Relaxed structures: CaFI on PdS2

In the stack, the two sheets are strained by up to about 3% to share a cell.

The stack (Ca18F18I18Pd10S20), relaxed in r2SCAN+rVV10:
84
Lattice="12.049 0 0 0.1068 12.1284 0 0 0 24.6428" pbc="T T F"
S 5.814 0.767 6.975
S 10.401 1.487 6.968
S 1.008 3.193 6.97
S 5.605 3.92 6.968
S 8.257 5.614 6.98
S 0.798 6.348 6.973
S 3.457 8.056 6.953
S 8.041 8.769 6.989
S 10.712 10.465 6.982
S 3.255 11.196 6.966
Pd 3.631 1.212 7.643
Pd 2.449 4.852 7.646
Pd 9.696 7.275 7.649
Pd 7.252 2.426 7.659
Pd 10.875 3.63 7.652
Pd 6.077 6.066 7.654
Pd 1.28 8.491 7.662
Pd 4.902 9.705 7.662
Pd 8.53 10.911 7.657
Pd 0.109 12.124 7.653
S 8.911 0.927 8.314
S 1.453 1.654 8.304
S 4.108 3.366 8.306
S 8.693 4.085 8.33
S 11.345 5.78 8.3
S 3.888 6.522 8.295
S 6.553 8.21 8.341
S 11.141 8.931 8.328
S 1.773 10.64 8.325
S 6.349 11.369 8.331
I 0.307 2.201 11.84
I 4.34 2.171 11.84
I 8.349 2.202 11.841
I 0.386 6.246 11.844
I 8.403 6.239 11.803
I 0.394 10.285 11.837
I 4.408 10.268 11.805
I 8.434 10.278 11.8
I 4.396 6.217 11.865
Ca 2.318 0.169 13.477
Ca 6.334 0.168 13.473
Ca 10.35 0.172 13.476
Ca 2.353 4.212 13.483
Ca 6.373 4.212 13.48
Ca 10.385 4.214 13.478
Ca 2.389 8.257 13.478
Ca 6.409 8.257 13.471
Ca 10.421 8.255 13.472
F 0.311 0.172 14.727
F 4.327 0.163 14.727
F 8.341 0.17 14.724
F 2.338 2.19 14.726
F 6.35 2.189 14.727
F 10.367 2.192 14.728
F 0.346 4.213 14.728
F 4.362 4.211 14.729
F 8.378 4.216 14.727
F 2.372 6.237 14.73
F 6.394 6.237 14.727
F 10.403 6.232 14.723
F 0.378 8.257 14.728
F 4.399 8.258 14.725
F 8.416 8.256 14.723
F 2.407 10.277 14.725
F 6.425 10.276 14.721
F 10.438 10.279 14.723
Ca 0.328 2.191 15.976
Ca 4.344 2.19 15.977
Ca 8.359 2.192 15.976
Ca 0.364 6.235 15.975
Ca 4.381 6.235 15.974
Ca 8.396 6.235 15.977
Ca 0.399 10.277 15.975
Ca 4.415 10.276 15.976
Ca 8.431 10.277 15.975
I 2.318 0.17 17.621
I 6.335 0.169 17.621
I 10.35 0.17 17.62
I 2.353 4.213 17.621
I 6.37 4.213 17.621
I 10.386 4.213 17.621
I 2.39 8.256 17.621
I 6.405 8.256 17.621
I 10.422 8.256 17.621
